Tetragonal Na3ScF2I4 from first principles

This crystal was modelled from Na3ScF2Br4 (I4/mmm; itself a randomly generated crystal) by replacing Br by I.

Method
r2SCAN: meta-GGA DFT (VASP), gave the structure
HSE03: hybrid DFT (VASP), at the r2SCAN geometry
PBE: plane-wave DFT (VASP), relaxed for itself

Computing times, on virtual CPUs of a shared server
Method | k-points | One run
r2SCAN (VASP) | 4×4×4 | not given
r2SCAN (GPAW) | 4×4×4 | 11 min on 4 CPUs
PBE (VASP) | 4×4×4 | not given
MS2 (GPAW) | 4×4×4 | 11 min on 4 CPUs
HSE03 (VASP) | 2×2×2 | not given
One run is the wall time to compute the 10-atom cell from scratch, at fixed geometry with those k-points, plus any analysis of its bands, orbitals and charges, which differs between methods.

A machine-learned potential finds that this structure, once disturbed, distorts and gains at least 72 meV per atom. Spin-orbit coupling is left out of the properties listed below, though the crystal holds I. The formation energy's elemental references include the I2 molecule.

Properties
Method | Band gap (eV) | Formation energy (eV/atom) | Volume per atom (Å³) | Harmonic-mean hole mass (m_e)
r2SCAN | 3.01 | −2.110 | 43.65 | 1.91
HSE03 | 3.62 | n/a | n/a | n/a
PBE | 2.57 | −1.904 | 44.74 | 2.01

In r2SCAN the gap is indirect; the valence edge is mainly I p; the conduction edge is mainly Sc d.

Stability
At 0 K, the machine-learned potential PET-MAD-S 1.6 finds it unstable, with imaginary vibration at the zone centre (down to 72i cm⁻¹).

Structure
The crystal is tetragonal (I4/mmm). Its primitive cell in POSCAR format:
Na3ScF2I4
1.0
-5.1751 5.1751 4.0747
5.1751 -5.1751 4.0747
5.1751 5.1751 -4.0747
F Na Sc I
2 3 1 4
Direct
0.7605 0.7605 0
0.2395 0.2395 0
0.5 0.5 0
0.25 0.75 0.5
0.75 0.25 0.5
0 0 0
0.2846 0 0.2846
0 0.2846 0.2846
0.7154 0 0.7154
0 0.7154 0.7154

Sc has 2 F at 1.95 and 4 I at 2.95 Å.